Relaxed surfaces of Cu2V6O15 (P-1)

Miller indices refer to the conventional cell with roughly a = 3.7 Å, b = 7.9 Å, c = 10.2 Å, alpha = 105.5°, beta = 90.4°, gamma = 103.3°. A slab's termination, or an adsorbate's site, needn't be the most stable one. Unless it was free, the lattice is the bulk crystal's, which may come from another functional.

A (011) slab (12 Cu, 90 O and 36 V atoms, net moment 3.8 μB), relaxed in r2SCAN:
138
Lattice="3.6255 0 0 0.1877 28.2994 0 0 0 29.813" pbc="T T F"
O 0.214 11.994 7.057
O 2.128 26.159 7.051
O 1.942 10.17 7.783
O 0.228 24.344 7.79
Cu 2.672 13.077 7.915
Cu 0.938 27.227 7.898
O 0.122 8.639 7.996
O 2.033 22.814 7.988
V 0.12 10.646 8.071
V 2.031 24.813 8.071
O 0.029 2.119 8.368
O 1.935 16.282 8.387
O 1.876 6.581 8.491
V 1.936 8.34 8.537
O 0.159 20.75 8.482
V 0.22 22.508 8.533
O 1.779 13.736 9.31
O 3.681 27.858 9.313
O 3.641 4.802 9.418
O 1.922 18.956 9.403
V 1.824 5.279 9.717
O 0.11 11.108 9.679
V 3.733 19.448 9.707
O 2.019 25.276 9.685
V 0.02 2.851 9.758
V 1.926 17.026 9.767
O 1.827 3.358 10.028
O 3.733 17.522 10.039
O 1.928 8.659 10.125
O 0.213 22.827 10.122
V 1.838 13.824 10.947
V 3.742 28.002 10.942
O 3.606 1.577 11.016
O 1.884 15.753 11.061
O 1.808 6.064 11.177
O 3.724 20.237 11.164
O 1.877 11.9 11.446
O 3.664 13.65 11.393
O 1.946 27.795 11.402
O 3.784 26.055 11.479
V 3.694 11.371 11.615
V 1.976 25.538 11.597
Cu 1.474 8.305 11.872
Cu 3.382 22.496 11.875
O 0.128 9.826 12.161
O 2.03 23.998 12.167
O 1.84 17.995 12.499
O 3.582 3.832 12.556
Cu 2.03 5.119 12.784
Cu 0.378 19.371 12.798
V 1.866 16.441 13.028
O 1.775 1.787 13.088
O 1.858 14.191 13.131
O 3.678 15.938 13.103
O 3.579 0.085 13.153
V 3.59 2.311 13.215
O 3.665 12.09 13.502
O 1.947 26.265 13.537
O 1.797 7.621 13.575
V 3.674 14.011 13.601
O 3.71 21.77 13.566
V 1.957 28.172 13.611
O 1.785 5.053 14.6
O 1.832 10.295 14.554
O 3.699 19.175 14.588
O 3.738 24.449 14.567
V 3.647 10.795 14.797
V 1.926 24.953 14.797
O 3.593 2.546 14.908
O 1.872 16.642 14.905
V 1.818 8.392 15.016
V 3.727 22.534 15.016
O 1.767 0.012 15.225
O 3.68 14.134 15.213
O 1.916 23.038 15.246
O 3.634 8.892 15.259
V 1.792 5.177 16.212
O 3.668 11.566 16.238
V 3.696 19.315 16.202
O 1.944 25.716 16.247
O 1.801 7.097 16.311
O 3.706 21.222 16.276
V 1.876 16.876 16.598
O 1.788 3.249 16.71
O 3.607 4.996 16.682
O 3.691 17.4 16.725
O 1.887 19.102 16.66
V 3.599 2.747 16.785
Cu 3.435 14.068 17.029
Cu 1.649 28.115 17.015
O 3.626 1.192 17.314
O 1.884 15.355 17.257
O 3.623 23.489 17.646
O 1.712 9.361 17.652
Cu 0.366 10.882 17.941
Cu 2.272 24.991 17.938
V 1.771 7.816 18.198
V 3.677 21.948 18.216
O 1.869 21.431 18.334
O 1.801 5.537 18.42
O 3.589 7.287 18.367
O 3.707 19.692 18.411
O 3.658 13.123 18.636
O 1.929 27.249 18.649
O 3.581 3.435 18.752
O 1.86 17.611 18.797
V 3.628 5.363 18.866
V 1.911 19.484 18.871
O 3.537 10.529 19.688
O 1.815 24.66 19.691
O 1.733 1.665 19.774
O 3.638 15.83 19.785
V 3.54 2.161 20.045
O 1.731 8.079 20.134
V 3.642 13.908 20.096
V 1.82 16.336 20.055
O 3.635 22.21 20.128
V 1.92 28.038 20.106
O 3.543 0.231 20.41
O 1.825 14.385 20.395
O 0.061 5.451 20.503
O 1.973 19.628 20.5
V 3.53 10.848 21.276
O 3.59 12.606 21.322
V 1.808 24.979 21.28
O 1.869 26.736 21.331
O 3.531 2.905 21.426
O 1.811 17.068 21.445
V 1.72 8.541 21.742
V 3.622 22.673 21.742
O 1.718 10.548 21.817
O 3.62 24.673 21.825
Cu 2.793 6.11 21.898
Cu 1.089 20.26 21.915
O 3.523 9.017 22.03
O 1.8 23.143 22.023
O 1.627 7.193 22.756
O 3.525 21.328 22.762

A (01-2) slab (8 Cu, 60 O and 24 V atoms, net moment 2.1 μB), relaxed in r2SCAN with the first 59 atoms held:
92
Lattice="3.6255 0 0 -0.0333 15.7517 0 0 0 35.1761" pbc="T T F"
Cu 1.405 5.419 11.942
O 1.636 11.283 11.9
O 3.521 8.823 11.99
V 1.708 8.504 12.437
O 1.692 6.95 12.948
O 3.504 15.416 13.108
O 1.71 1.762 13.199
V 1.675 11.599 13.513
O 1.684 13.491 13.591
V 1.688 15.189 13.593
O 1.69 9.557 13.909
O 3.489 11.608 14.021
O 1.696 4.305 14.181
V 1.69 2.735 14.671
O 3.505 2.432 15.132
O 1.706 15.651 15.192
Cu 1.95 5.761 15.325
O 1.669 7.544 15.656
O 1.675 11.384 15.744
V 1.674 9.158 15.784
O 3.489 9.589 16.039
V 3.49 11.815 15.999
O 3.495 13.43 16.127
Cu 3.214 15.212 16.458
O 3.458 5.323 16.592
O 1.692 2.79 16.651
V 3.507 2.487 17.112
O 3.501 0.917 17.602
O 1.675 9.366 17.762
O 3.474 11.416 17.875
V 3.475 5.784 18.19
O 3.48 7.483 18.193
V 3.488 9.375 18.271
O 3.487 3.46 18.584
O 1.66 5.558 18.675
O 3.472 14.023 18.836
V 3.456 12.469 19.346
O 1.642 12.15 19.794
Cu 0.133 15.555 19.842
O 3.528 9.69 19.883
O 3.468 1.519 20.371
V 3.465 3.141 20.441
O 3.469 5.395 20.355
O 1.655 3.569 20.74
V 1.659 5.823 20.654
O 1.656 7.445 20.724
O 1.562 15.026 21.212
Cu 1.331 9.161 21.254
O 3.448 12.566 21.302
V 1.634 12.247 21.749
O 1.618 10.692 22.259
O 3.463 3.406 22.42
O 1.637 5.504 22.511
V 1.602 15.341 22.824
O 1.644 1.481 22.902
V 1.648 3.18 22.905
O 1.616 13.299 23.22
O 3.415 15.35 23.333
O 1.623 8.047 23.493
O 3.525 1.712 7.333
O 3.506 4.097 8.527
O 1.726 5.951 8.571
V 3.525 2.397 8.74
O 3.514 7.804 8.653
V 0.1 5.898 8.98
O 1.716 2.087 9.264
O 3.547 10.398 9.507
V 3.514 8.837 9.995
O 1.707 8.544 10.508
Cu 0.279 11.927 10.539
O 0.035 5.948 10.623
O 3.557 13.748 10.608
O 3.538 1.495 10.736
V 1.729 2.073 11.219
V 3.511 15.27 11.229
O 1.751 3.687 11.437
O 1.698 15.643 11.445
V 1.62 6.461 23.999
Cu 1.608 9.707 24.254
O 3.438 6.206 24.352
O 1.713 3.553 24.51
O 1.59 11.324 25.04
V 1.596 12.976 25.046
O 1.587 15.041 25.109
V 3.403 15.457 25.214
O 3.403 13.421 25.578
O 3.366 1.214 25.849
Cu 3.011 3.021 25.93
O 1.623 6.251 25.859
V 3.434 6.01 26.458
O 3.396 4.442 27.039
O 3.441 7.026 27.669

A (01-2) slab (12 Cu, 90 O and 36 V atoms, net moment 3.4 μB), relaxed in r2SCAN with the first 59 atoms held:
138
Lattice="3.6255 0 0 -0.0333 15.7517 0 0 0 44.4879" pbc="T T F"
Cu 3.214 15.212 16.458
O 3.458 5.323 16.592
O 1.692 2.79 16.651
V 3.507 2.487 17.112
O 3.501 0.917 17.602
O 1.675 9.366 17.762
O 3.474 11.416 17.875
V 3.475 5.784 18.19
O 3.48 7.483 18.193
V 3.488 9.375 18.271
O 3.487 3.46 18.584
O 1.66 5.558 18.675
O 3.472 14.023 18.836
V 3.456 12.469 19.346
O 1.642 12.15 19.794
Cu 0.133 15.555 19.842
O 3.528 9.69 19.883
O 3.468 1.519 20.371
V 3.465 3.141 20.441
O 3.469 5.395 20.355
O 1.655 3.569 20.74
V 1.659 5.823 20.654
O 1.656 7.445 20.724
O 1.562 15.026 21.212
Cu 1.331 9.161 21.254
O 3.448 12.566 21.302
V 1.634 12.247 21.749
O 1.618 10.692 22.259
O 3.463 3.406 22.42
O 1.637 5.504 22.511
V 1.602 15.341 22.824
O 1.644 1.481 22.902
V 1.648 3.18 22.905
O 1.616 13.299 23.22
O 3.415 15.35 23.333
O 1.623 8.047 23.493
V 1.617 6.477 23.983
O 3.432 6.174 24.444
O 1.666 3.641 24.503
Cu 1.876 9.504 24.637
O 1.595 11.286 24.968
V 1.6 12.901 25.096
O 1.601 15.127 25.056
V 3.416 15.557 25.311
O 3.454 1.42 25.439
O 3.415 13.331 25.351
Cu 3.174 3.203 25.77
O 3.384 9.065 25.903
O 1.618 6.532 25.963
V 3.433 6.229 26.424
O 3.427 4.659 26.914
O 1.602 13.108 27.074
O 3.4 15.159 27.186
V 3.402 9.526 27.502
O 3.406 11.225 27.505
V 3.415 13.117 27.582
O 3.413 7.202 27.896
O 1.586 9.3 27.987
O 3.432 2.014 28.147
O 3.531 1.781 7.275
O 3.53 4.108 8.566
V 3.533 2.405 8.71
O 1.762 5.952 8.662
O 3.541 7.796 8.713
V 0.139 5.895 9.069
O 1.721 2.079 9.229
O 3.555 10.435 9.462
V 3.527 8.89 10.001
O 1.721 8.628 10.513
Cu 0.267 11.973 10.48
O 3.541 13.793 10.546
O 3.54 1.45 10.694
O 0.088 5.912 10.71
V 1.731 2.034 11.169
V 3.505 15.271 11.258
O 1.779 3.64 11.449
O 1.692 15.648 11.483
O 1.614 11.451 11.878
Cu 1.543 5.37 12.03
O 3.535 8.878 11.992
V 1.73 8.557 12.434
O 1.751 6.997 12.918
O 3.494 15.367 13.148
O 1.7 1.722 13.232
V 1.662 11.665 13.505
O 1.675 13.52 13.639
V 1.679 15.233 13.663
O 1.69 9.595 13.882
O 3.479 11.625 14.02
O 1.699 4.299 14.159
V 1.688 2.719 14.641
O 3.504 2.45 15.137
Cu 1.945 5.752 15.328
O 1.678 15.674 15.261
O 1.666 7.548 15.633
V 1.672 9.161 15.791
O 1.669 11.39 15.751
O 3.486 9.592 16.022
V 3.484 11.814 15.999
O 3.487 13.43 16.126
V 3.412 0.46 28.658
O 1.597 0.116 29.102
Cu 0.096 3.567 29.104
O 3.435 13.435 29.202
O 3.407 5.263 29.684
O 3.402 9.142 29.685
V 3.404 6.884 29.763
O 1.594 7.316 30.004
V 1.593 9.548 29.986
O 1.594 11.169 30.091
O 1.509 2.974 30.496
Cu 1.289 12.929 30.487
O 3.4 0.571 30.609
V 1.586 0.226 31.039
O 1.532 14.419 31.617
O 3.408 7.144 31.731
O 1.576 9.181 31.841
V 1.547 3.389 32.082
O 1.573 5.215 32.138
V 1.606 6.94 32.249
O 1.565 1.259 32.601
O 3.362 3.396 32.691
O 1.547 11.835 32.894
V 1.547 10.223 33.308
O 3.371 9.953 33.645
Cu 1.529 13.522 33.579
O 1.66 7.228 33.86
V 1.545 0.997 34.365
O 1.509 15.101 34.433
O 1.537 3.059 34.474
V 3.352 3.463 34.554
O 3.353 1.425 34.904
O 1.557 9.954 35.147
O 3.295 4.96 35.216
Cu 2.935 6.759 35.324
V 3.37 9.753 35.751
O 3.329 8.208 36.387
O 3.373 10.812 36.922

A (01-1) slab (8 Cu, 60 O and 24 V atoms, net moment 1.4 μB), relaxed in r2SCAN with the first 32 atoms held:
92
Lattice="3.6255 0 0 -0.1069 21.6038 0 0 0 28.1357" pbc="T T F"
O 3.575 1.198 11.827
O 1.729 8.434 11.83
O 1.692 12.026 11.816
O 3.495 19.244 11.892
O 3.542 6.425 12.382
O 1.675 17.233 12.428
V 1.733 6.94 12.466
V 3.49 17.731 12.473
V 3.538 4.429 13.43
V 1.674 15.241 13.424
O 1.728 4.944 13.515
O 3.489 15.74 13.468
O 1.669 13.729 14.004
O 3.542 2.935 14.066
O 1.696 10.171 14.069
O 3.472 20.947 14.08
Cu 0.24 1.158 14.328
O 1.71 7.453 14.279
O 3.474 18.18 14.337
Cu 1.95 11.978 14.474
O 3.537 5.521 15.102
O 1.675 16.281 15.119
V 1.69 8.965 15.188
V 3.456 19.764 15.211
V 1.722 5.526 15.637
V 3.488 16.509 15.574
O 3.505 8.891 15.735
O 1.669 1.271 15.792
O 3.458 12.128 15.806
O 1.642 19.669 15.752
O 3.48 14.768 16.32
O 1.717 3.992 16.366
O 1.683 2.559 7.083
O 3.423 13.385 7.076
O 3.483 10.751 7.685
O 1.63 21.532 7.682
Cu 2.57 3.954 7.818
Cu 0.711 14.771 7.796
V 1.703 1.475 8.345
V 3.444 12.299 8.339
O 1.692 9.063 8.57
O 3.467 19.843 8.569
O 3.541 1.521 8.915
O 3.567 4.949 8.904
V -0.04 9.271 8.931
O 1.66 12.347 8.909
O 1.705 15.766 8.888
V 1.56 20.05 8.928
O 3.53 7.47 9.592
O 1.674 18.272 9.614
O 1.737 2.451 10.113
O 3.482 13.27 10.105
V 3.568 5.938 10.246
V 1.712 16.724 10.248
O 3.567 10.164 10.301
O 1.597 20.959 10.296
V 3.559 2.393 10.7
V 1.678 13.214 10.69
O 1.734 5.874 10.78
O 3.499 16.691 10.787
O 1.675 14.74 11.538
O 3.547 3.9 11.582
Cu 3.148 20.998 11.572
Cu 1.431 10.216 11.688
O 1.747 6.578 16.918
O 3.449 20.661 16.945
O 1.69 9.826 16.977
V 3.47 13.248 17.022
O -0.082 17.406 16.951
V 1.706 2.271 17.083
V 3.501 9.637 17.543
O 1.655 13.274 17.542
V 1.633 20.483 17.519
O 3.52 2.566 17.588
Cu 3.045 6.596 18.37
O 1.723 0.552 18.451
Cu 1.211 17.442 18.457
O 3.482 8.412 18.606
O 3.484 11.203 18.58
O 1.61 19.28 18.612
O 3.461 13.806 19.106
V 3.518 3.434 19.236
V 1.648 14.213 19.199
O 1.703 3.074 19.263
O 3.49 5.078 19.325
O 1.608 15.857 19.328
V 1.709 1.117 20.14
V 3.468 11.914 20.172
O 3.519 1.802 20.406
O 1.651 12.647 20.398
O 1.6 21.448 21.056
O 3.464 10.746 21.218

A (2-10) slab (12 Cu, 90 O and 36 V atoms, net moment 4 μB), relaxed in r2SCAN with the first 46 atoms held:
138
Lattice="10.0358 0 0 4.162 14.6156 0 0 0 24.2417" pbc="T T F"
Cu 7.565 14.188 10.905
O 9.711 8.73 11.149
O 2.269 0.967 11.222
O 5.063 1.441 11.21
O 9.7 1.954 11.208
V 1.599 2.446 11.222
V 4.932 3.08 11.204
O 3.203 3.434 11.212
O 6.79 3.767 11.22
O 10.874 4.569 11.213
V 2.703 5.738 11.221
O 12.102 7.313 11.213
V 11.325 9.039 11.2
O 3.279 10.07 11.215
O 7.322 10.87 11.212
O 10.931 11.081 11.213
V 9.173 11.509 11.218
V 12.522 12.151 11.209
O 4.399 12.696 11.225
O 9.067 13.142 11.202
O 11.801 13.601 11.2
O 4.357 5.905 11.251
Cu 6.666 0.516 11.475
Cu 5.358 6.784 12.767
O 7.666 1.394 12.99
V 9.321 1.562 13.021
O 1.149 2.731 13.028
O 5.234 3.532 13.022
O 8.82 3.865 13.03
V 7.092 4.219 13.037
V 10.424 4.854 13.02
O 2.324 5.346 13.033
O 6.961 5.859 13.032
O 9.755 6.332 13.019
O 4.384 8.314 13.041
O 7.119 8.773 13.039
O 11.787 9.219 13.017
V 3.663 9.764 13.033
V 7.013 10.406 13.024
O 5.255 10.834 13.029
O 8.863 11.045 13.029
O 12.906 11.845 13.027
V 4.861 12.876 13.042
O 14.119 14.602 13.029
O 6.475 13.184 13.093
Cu 8.621 7.727 13.336
O 3.828 4.278 6.942
O 2.4 1.574 7.06
O 2.285 7.3 7.229
Cu 3.624 0.207 7.346
O 5.331 1.758 7.277
O 10.849 10.966 7.294
O 11.107 4.282 7.427
O 11.8 13.489 7.396
O 3.139 10.144 7.501
O 8.912 13.34 7.475
O 9.62 1.833 7.614
V 1.17 2.552 7.635
V 5.208 3.396 7.637
O 6.768 4.098 7.565
O 9.931 8.609 7.646
O 7.539 10.87 7.607
V 12.608 12.055 7.627
Cu 6.603 0.393 7.726
V 11.519 8.977 7.653
V 9.213 11.692 7.686
O 4.381 12.692 7.709
V 3.158 5.841 7.753
O 4.635 6.367 8.111
O 9.877 6.288 9.182
V 10.537 4.819 9.28
O 2.447 5.376 9.335
Cu 8.915 7.886 9.303
O 7.224 8.788 9.329
V 3.684 9.842 9.337
V 7.083 10.454 9.263
O 5.338 10.898 9.348
O 7.576 1.301 9.366
V 9.221 1.5 9.409
O 1.25 2.659 9.37
O 5.209 3.568 9.388
O 8.853 3.812 9.359
V 7.19 4.284 9.432
Cu 5.846 7.212 9.427
O 11.821 9.122 9.361
O 8.937 11.128 9.441
O 12.807 11.819 9.422
V 4.899 12.898 9.355
O 6.485 13.313 9.398
O 4.478 8.45 9.524
O 14.061 14.575 9.47
O 7.164 5.904 9.609
O 4.86 1.395 14.632
O 11.708 13.465 14.717
Cu 6.178 0.088 14.815
V 4.833 3.015 14.809
V 2.803 5.799 14.833
O 2.125 7.34 14.772
O 9.701 8.602 14.843
O 3.378 10.096 14.82
O 7.249 10.787 14.801
O 9.577 1.923 14.907
O 3.171 3.487 14.883
O 6.815 3.731 14.854
O 10.774 4.64 14.872
O 4.447 5.998 14.876
V 11.287 9.017 14.887
O 10.848 11.017 14.894
V 12.502 12.072 14.905
O 4.365 12.793 14.881
O 8.962 13.127 14.913
Cu 7.27 14.029 14.938
V 1.487 2.481 14.962
V 9.103 11.461 14.978
O 2.147 1.011 15.06
O 7.389 0.933 16.13
V 8.866 1.458 16.488
Cu 5.421 6.906 16.516
O 11.805 9.223 16.532
V 6.816 3.903 16.604
V 10.853 4.747 16.606
O 2.404 5.467 16.627
V 3.577 9.86 16.614
V 6.973 10.223 16.556
O 8.647 11.045 16.634
V 4.667 12.938 16.588
O 6.254 13.305 16.596
O 5.256 3.201 16.677
O 13.046 11.771 16.741
O 0.917 3.017 16.815
O 4.386 8.426 16.846
O 7.273 8.575 16.767
Cu 8.4 7.093 16.896
O 5.336 10.949 16.947
O 9.738 0 17.012
O 6.693 5.541 16.964
O 9.624 5.725 17.181
O 8.196 3.022 17.3

A (10-2) slab (16 Cu, 120 O and 48 V atoms, net moment 7.9 μB), relaxed in r2SCAN:
184
Lattice="12.338 0 0 5.4707 14.624 0 0 0 28.2118" pbc="T T F"
O 8.131 3.62 7.214
O 10.9 11.04 7.195
O 2.442 5.055 8.158
O 5.23 12.364 8.161
O 7.869 6.062 8.306
O 5.013 6.168 8.449
O 10.636 13.45 8.362
V 7.706 4.404 8.522
V 10.468 11.784 8.524
O 7.784 13.55 8.451
O 12.934 2.853 8.836
O 15.698 10.141 8.793
Cu 3.962 0.066 8.928
V 13.258 4.634 8.935
O 12.166 5.851 8.93
Cu 6.668 7.281 8.919
V 16.029 11.92 8.899
O 14.934 13.133 8.868
V 3.611 5.98 9.225
V 6.374 13.335 9.208
O 0.165 0.215 9.337
O 2.897 7.488 9.334
O 9.077 10.993 9.432
O 3.18 1.612 9.454
O 6.308 3.647 9.461
O 5.896 8.828 9.456
V 11.666 1.789 10.014
O 8.675 3.874 9.992
V 14.407 9.096 9.968
O 11.438 11.215 9.984
V 2.073 2.522 10.25
Cu 11.468 7.217 10.238
O 12.912 8.448 10.235
V 4.819 9.791 10.23
Cu 14.296 14.443 10.24
O 10.181 1.12 10.291
O 13.963 10.937 10.449
O 11.206 3.634 10.485
O 1.672 4.464 10.521
O 16.716 11.748 10.504
O 7.123 1.503 10.902
O 9.954 8.853 10.875
V 9.853 10.481 10.939
O 6.748 12.758 10.916
V 7.088 3.14 10.958
O 4.029 5.438 10.964
O 10.066 6.071 11.052
O 12.868 13.379 11.057
O 0.707 1.825 11.323
V 9.949 4.387 11.284
O 3.439 9.105 11.27
V 12.722 11.698 11.267
O 6.795 6.055 11.364
O 9.618 13.338 11.351
Cu 11.329 14.554 11.446
Cu 8.56 7.152 11.56
O 5.768 10.158 11.845
O 3 2.825 11.911
O 5.748 3.545 12.099
O 8.513 10.929 12.071
V 2.492 4.976 12.191
V 5.253 12.242 12.15
V 8.271 12.967 12.205
O 8.488 3.603 12.303
V 5.438 5.853 12.273
O 11.234 10.979 12.301
O 14.201 6.453 12.456
O 16.921 13.693 12.462
O 4.982 1.097 12.645
O 4.878 7.408 12.631
O 7.776 8.459 12.623
O 2.105 0.046 12.676
O 10.687 4.127 12.997
O 13.462 11.37 12.976
V 1.544 1.587 13.053
V 4.474 2.577 13.051
V 4.166 9.107 13.088
V 7.168 9.889 13.087
O 13.435 4.007 13.23
O 16.194 11.184 13.216
Cu 10.83 0.455 13.511
O 3.874 4.76 13.473
Cu 13.48 7.775 13.524
O 6.592 12.016 13.458
O 9.341 1.526 13.909
O 12.036 8.912 13.912
O 12.521 1.401 13.964
V 9.275 3.185 13.969
O 6.168 5.507 13.975
O 15.162 8.785 13.972
V 11.999 10.561 13.96
O 8.87 12.829 14.012
O 2.894 2.104 14.237
V 12.125 4.426 14.243
O 8.88 6.211 14.247
O 5.664 9.407 14.2
O 11.709 13.45 14.24
O 12.06 6.085 14.303
V 14.872 11.674 14.252
O 14.835 13.323 14.3
O 5.188 2.852 14.739
Cu 10.57 7.156 14.701
Cu 13.391 14.46 14.687
O 7.941 10.22 14.753
O 7.965 3.604 14.982
O 10.677 11.051 14.996
V 7.365 12.346 15.124
V 10.367 13.129 15.124
O 10.713 3.484 15.214
V 4.589 5.034 15.161
V 7.518 6.024 15.158
O 13.409 10.865 15.235
O 6.958 7.565 15.536
O 4.185 0.204 15.581
O 4.08 6.515 15.566
O 6.758 13.776 15.589
O 7.199 1.159 15.756
O 9.95 8.543 15.75
V 3.625 1.759 15.938
O 12.912 4.009 15.909
O 15.638 11.256 15.911
V 6.571 2.635 16.02
V 6.262 9.268 16.006
O 3.314 4.066 16.113
V 9.28 9.993 16.062
O 6.02 11.307 16.141
O 6.063 4.786 16.3
O 8.765 12.078 16.367
Cu 0.503 0.459 16.652
O 2.267 1.556 16.847
Cu 3.205 7.682 16.765
V 11.451 3.225 16.928
O 8.356 5.786 16.889
O 4.915 8.898 16.86
V 14.149 10.537 16.945
O 11.094 13.131 16.942
O 11.335 1.54 17.16
O 5.034 2.174 17.248
O 14.003 8.856 17.155
V 1.975 4.472 17.254
O 14.277 6.108 17.31
O 7.785 9.477 17.296
V 4.68 11.755 17.273
O 16.917 13.383 17.337
O 7.39 3.148 17.691
O 10.194 3.978 17.727
O 10.155 10.488 17.708
O 12.909 11.298 17.763
O 11.219 6.492 17.921
Cu 9.933 0.395 17.974
V 6.989 5.09 17.962
Cu 12.576 7.793 17.972
V 9.715 12.445 17.982
O 13.959 13.787 17.977
O 12.726 3.737 18.22
V 9.735 5.823 18.198
O 15.433 11.021 18.228
V 12.464 13.139 18.244
O 2.754 3.965 18.75
O 5.883 5.999 18.758
O 5.456 11.243 18.779
O 8.637 13.407 18.756
O 6.166 0.123 18.878
O 8.898 7.397 18.875
V 5.451 1.632 18.987
V 8.159 8.901 19.004
Cu 2.394 0.33 19.293
O 9.234 1.76 19.282
V 8.143 2.977 19.277
Cu 5.101 7.546 19.284
O 11.937 9.102 19.344
V 10.842 10.316 19.313
O 8.467 4.758 19.376
O 11.173 12.095 19.419
V 1.357 3.207 19.69
V 4.065 10.451 19.687
O 4.05 1.443 19.763
O 6.749 8.686 19.761
O 3.897 8.785 19.85
O 1.193 1.55 19.906
O 6.62 2.556 20.054
O 9.303 9.872 20.051
O 13.269 3.992 20.998
O 15.971 11.196 21.017

A (1-12) slab (16 Cu, 120 O and 48 V atoms, net moment 7 μB), relaxed in r2SCAN with the first 76 atoms held:
184
Lattice="12.4243 0 0 5.5229 14.6244 0 0 0 28.1122" pbc="T T F"
O 9.934 4.399 11.797
O 12.666 11.682 11.776
O 7.206 3.688 12.049
O 9.983 10.907 12.052
V 10.546 2.262 12.175
V 10.309 8.859 12.201
V 13.306 9.587 12.172
Cu 4.225 0.325 12.343
V 7.617 1.376 12.255
O 4.476 3.58 12.319
Cu 6.866 7.543 12.313
O 7.244 10.863 12.319
O 11.089 0.771 12.515
O 13.885 8.122 12.55
O 10.932 7.117 12.607
O 10.698 13.408 12.636
O 13.651 14.413 12.579
O 7.972 6.135 12.67
Cu 14.836 6.581 12.843
O 2.161 3.326 12.866
V 11.444 5.53 12.93
O 4.915 10.667 12.866
Cu 5.293 13.987 12.872
V 8.514 4.644 13.011
V 11.278 11.944 13.014
V 14.274 12.671 12.984
O 11.855 3.218 13.136
O 14.601 10.623 13.133
O 9.126 2.506 13.388
O 11.918 9.848 13.41
O 6.845 1.708 13.945
O 12.77 5.663 13.926
V 3.66 3.975 13.986
O 3.558 5.616 13.961
O 9.624 8.979 13.952
V 6.415 11.269 13.972
O 6.339 12.903 13.953
O 15.555 12.946 13.977
V 13.263 2.829 14.126
O 6.891 8.483 14.135
V 16.031 10.16 14.14
O 4.153 1.141 14.186
O 0.941 1.188 14.151
O 10.078 5.096 14.167
O 3.683 8.526 14.159
O 12.822 12.449 14.161
O 7.797 4.298 14.724
O 10.528 11.58 14.703
O 5.068 3.586 14.976
O 7.845 10.805 14.979
V 8.409 2.16 15.102
V 8.172 8.757 15.128
V 11.168 9.485 15.098
V 5.479 1.274 15.182
O 2.338 3.478 15.246
Cu 4.729 7.442 15.24
O 5.106 10.761 15.246
Cu 2.087 0.224 15.269
O 8.951 0.669 15.442
O 8.795 7.015 15.533
O 11.748 8.021 15.477
O 11.513 14.312 15.505
O 5.834 6.033 15.597
O 8.561 13.306 15.562
O 12.448 3.225 15.793
Cu 12.698 6.479 15.769
O 15.202 10.566 15.793
Cu 15.58 13.885 15.799
V 6.377 4.542 15.937
V 9.306 5.428 15.857
V 9.14 11.842 15.94
V 12.137 12.57 15.911
O 9.717 3.116 16.063
O 12.463 10.522 16.06
O 6.989 2.405 16.315
O 9.78 9.747 16.336
O 4.758 3.726 7.233
O 7.534 11.009 7.211
O 5.333 1.246 8.108
O 8.102 8.539 8.108
O 10.768 2.078 8.235
O 10.997 8.328 8.349
O 13.551 9.416 8.295
O 8.2 0.999 8.363
V 5.283 2.882 8.47
V 8.046 10.175 8.46
Cu 9.317 7.313 8.71
Cu 12.029 14.623 8.733
O 12.416 4.287 8.828
O 15.163 11.656 8.844
V 12.292 2.457 9.084
V 15.126 9.782 9.132
O 0.79 1.085 9.204
V 9.551 1.173 9.226
V 12.352 8.468 9.219
O 9.96 5.728 9.33
O 13.077 6.919 9.334
O 3.548 8.36 9.256
O 12.691 13.046 9.343
O 6.632 3.664 9.422
O 9.392 10.96 9.416
O 15.805 14.275 9.374
O 4.304 3.228 9.994
V 13.707 5.336 10.04
O 7.058 10.546 9.981
V 16.437 12.654 10.041
V 10.913 4.661 10.121
V 13.67 11.991 10.124
O 1.712 3.4 10.284
O 4.451 10.717 10.258
Cu 4.294 7.021 10.369
Cu 7.045 14.368 10.381
O 11.413 2.707 10.571
O 14.211 10.059 10.615
O 5.416 13.187 10.829
O 9.03 1.755 10.913
O 5.595 5.688 10.924
O 2.645 5.858 10.898
O 11.842 9.038 10.903
O 8.344 12.966 10.907
V 5.84 4.062 10.966
V 8.591 11.351 10.953
O 12.276 5.298 11.245
V 5.744 10.163 11.247
O 15.031 12.653 11.245
O 2.888 1.16 11.288
V 2.991 2.833 11.254
O 5.628 8.499 11.288
O 9.015 8.571 11.293
O 6.27 1.223 11.364
O 10.653 5.581 16.748
O 14.035 5.644 16.825
O 13.431 12.857 16.82
O 16.818 12.93 16.825
O 4.647 1.506 16.867
V 1.508 3.971 16.858
O 7.415 8.776 16.868
V 4.278 11.266 16.865
V 11.083 2.742 17.146
O 1.854 0.946 17.214
O 11.328 1.116 17.188
O 7.893 5.049 17.199
O 14.102 8.462 17.205
V 13.855 10.078 17.159
O 10.604 12.39 17.209
O 4.605 8.241 17.283
O 5.511 4.098 17.541
O 8.235 11.369 17.497
Cu 2.977 7.061 17.731
Cu 5.727 14.407 17.743
O 2.787 3.404 17.828
O 5.57 10.712 17.855
V 6.01 2.143 17.991
V 8.776 9.438 17.989
V 3.216 1.468 18.072
O 12.619 3.576 18.118
V 6.009 8.774 18.072
O 15.388 10.882 18.131
O 10.291 3.141 18.69
O 6.641 7.153 18.738
O 13.054 10.468 18.696
O 6.963 1.076 18.782
O 9.755 8.383 18.769
O 9.369 14.51 18.778
V 7.372 5.631 18.886
O 3.709 5.719 18.908
V 10.094 12.96 18.894
O 6.474 13.068 18.856
V 4.631 4.347 19.029
V 7.32 11.646 18.98
O 4.507 2.517 19.284
O 7.283 9.772 19.268
Cu 10.416 6.806 19.379
Cu 13.129 14.115 19.402
V 11.64 3.922 19.642
O 8.723 5.805 19.749
V 14.4 11.254 19.652
O 8.895 12.013 19.817
O 11.449 13.101 19.763
O 6.156 4.726 19.877
O 11.59 5.558 20.005
O 14.344 12.89 20.004
O 12.165 3.078 20.879
O 14.912 10.42 20.901
